Relaxed surfaces of RbNa2Pd3P2 (R-3m)

Miller indices refer to the conventional cell with roughly a = 5.6 Å, c = 19.5 Å. A slab's termination, or an adsorbate's site, needn't be the most stable one. Unless it was free, the lattice is the bulk crystal's, which may come from another functional.

A (0001) slab (8 Na, 8 P, 12 Pd and 4 Rb atoms), relaxed in RPBE:
32
Lattice="5.7214 0 0 0 9.9097 0 0 0 29.0476" pbc="T T F"
Rb 0 0 8.035
P 2.861 8.313 9.511
P 0 3.244 9.594
Na 0 6.405 9.69
Na 2.861 1.82 9.864
Pd 2.861 6.593 11.133
Pd 1.428 4.136 11.241
Pd 4.293 4.136 11.241
Pd 1.414 9.074 11.205
Pd 4.308 9.074 11.205
Pd 0 1.614 11.273
P 2.861 5.008 12.91
Na 0 6.616 12.897
Na 2.861 1.635 12.98
P 0 9.852 12.961
Rb 0 3.331 14.532
Rb 2.861 8.231 14.516
Na 0 0.017 16.068
P 2.861 1.709 16.087
P 0 6.553 16.138
Na 2.861 4.945 16.15
Pd 2.861 0.038 17.774
Pd 1.447 2.487 17.843
Pd 4.274 2.487 17.843
Pd 1.432 7.425 17.806
Pd 4.289 7.425 17.806
Pd 0 4.968 17.914
Na 0 9.741 19.184
Na 2.861 5.157 19.358
P 0 3.248 19.537
P 2.861 8.317 19.453
Rb 2.861 1.652 21.012

A (0001) slab with H added as an adsorbate (1 H, 8 Na, 8 P, 12 Pd and 4 Rb atoms), relaxed in RPBE with the first 21 atoms held:
33
Lattice="5.7214 0 0 0 9.9097 0 0 0 29.0476" pbc="T T F"
Rb 0 0 6.785
P 0 3.244 8.344
P 2.861 8.313 8.261
Na 0 6.405 8.44
Na 2.861 1.82 8.614
Pd 2.861 6.593 9.883
Pd 0 1.614 10.023
Pd 1.428 4.136 9.991
Pd 4.293 4.136 9.991
Pd 1.414 9.074 9.955
Pd 4.308 9.074 9.955
Na 0 6.616 11.647
Na 2.861 1.635 11.73
P 2.861 5.008 11.66
P 0 9.852 11.711
Rb 0 3.331 13.282
Rb 2.861 8.231 13.266
Na 0 0.017 14.818
P 2.861 1.709 14.837
Na 2.861 4.945 14.9
P 0 6.553 14.888
Pd 1.409 7.465 16.547
Pd 4.305 7.466 16.536
Pd 2.85 0.107 16.563
Pd 4.286 2.533 16.575
Pd 1.468 2.568 16.586
Pd 5.71 5 16.715
Na 0 9.85 17.9
Na 2.853 5.16 18.05
P 2.866 8.327 18.161
P 0.001 3.247 18.307
H 2.855 8.232 19.61
Rb 2.866 1.774 19.755

A (0001) slab with H added as an adsorbate (1 H, 8 Na, 8 P, 12 Pd and 4 Rb atoms), relaxed in RPBE with the first 21 atoms held:
33
Lattice="5.7214 0 0 0 9.9097 0 0 0 29.0476" pbc="T T F"
Rb 0 0 6.785
P 0 3.244 8.344
P 2.861 8.313 8.261
Na 0 6.405 8.44
Na 2.861 1.82 8.614
Pd 2.861 6.593 9.883
Pd 0 1.614 10.023
Pd 1.428 4.136 9.991
Pd 4.293 4.136 9.991
Pd 1.414 9.074 9.955
Pd 4.308 9.074 9.955
Na 0 6.616 11.647
Na 2.861 1.635 11.73
P 2.861 5.008 11.66
P 0 9.852 11.711
Rb 0 3.331 13.282
Rb 2.861 8.231 13.266
Na 0 0.017 14.818
P 2.861 1.709 14.837
Na 2.861 4.945 14.9
P 0 6.553 14.888
Pd 2.862 0.037 16.512
Pd 1.442 7.45 16.527
Pd 4.283 7.451 16.529
Pd 1.446 2.523 16.565
Pd 4.273 2.526 16.565
Pd 0.001 5.022 16.66
Na 0.002 9.668 17.933
Na 2.863 5.178 18.063
P 2.861 8.325 18.214
P 5.719 3.132 18.37
H 0.003 4.645 18.538
Rb 2.859 1.614 19.756

A (0001) slab with H added as an adsorbate (1 H, 8 Na, 8 P, 12 Pd and 4 Rb atoms), relaxed in RPBE with the first 21 atoms held:
33
Lattice="5.7214 0 0 0 9.9097 0 0 0 29.0476" pbc="T T F"
Rb 0 0 6.785
P 0 3.244 8.344
P 2.861 8.313 8.261
Na 0 6.405 8.44
Na 2.861 1.82 8.614
Pd 2.861 6.593 9.883
Pd 0 1.614 10.023
Pd 1.428 4.136 9.991
Pd 4.293 4.136 9.991
Pd 1.414 9.074 9.955
Pd 4.308 9.074 9.955
Na 0 6.616 11.647
Na 2.861 1.635 11.73
P 2.861 5.008 11.66
P 0 9.852 11.711
Rb 0 3.331 13.282
Rb 2.861 8.231 13.266
Na 0 0.017 14.818
P 2.861 1.709 14.837
Na 2.861 4.945 14.9
P 0 6.553 14.888
Pd 2.861 9.895 16.439
Pd 1.451 2.511 16.569
Pd 4.27 2.511 16.569
Pd 1.419 7.417 16.663
Pd 4.302 7.417 16.663
Pd 0 4.98 16.768
H 0 6.634 17.551
Na 0 9.803 17.945
Na 2.861 5.123 18.133
P 0 3.184 18.311
P 2.861 8.388 18.266
Rb 2.861 1.634 19.774
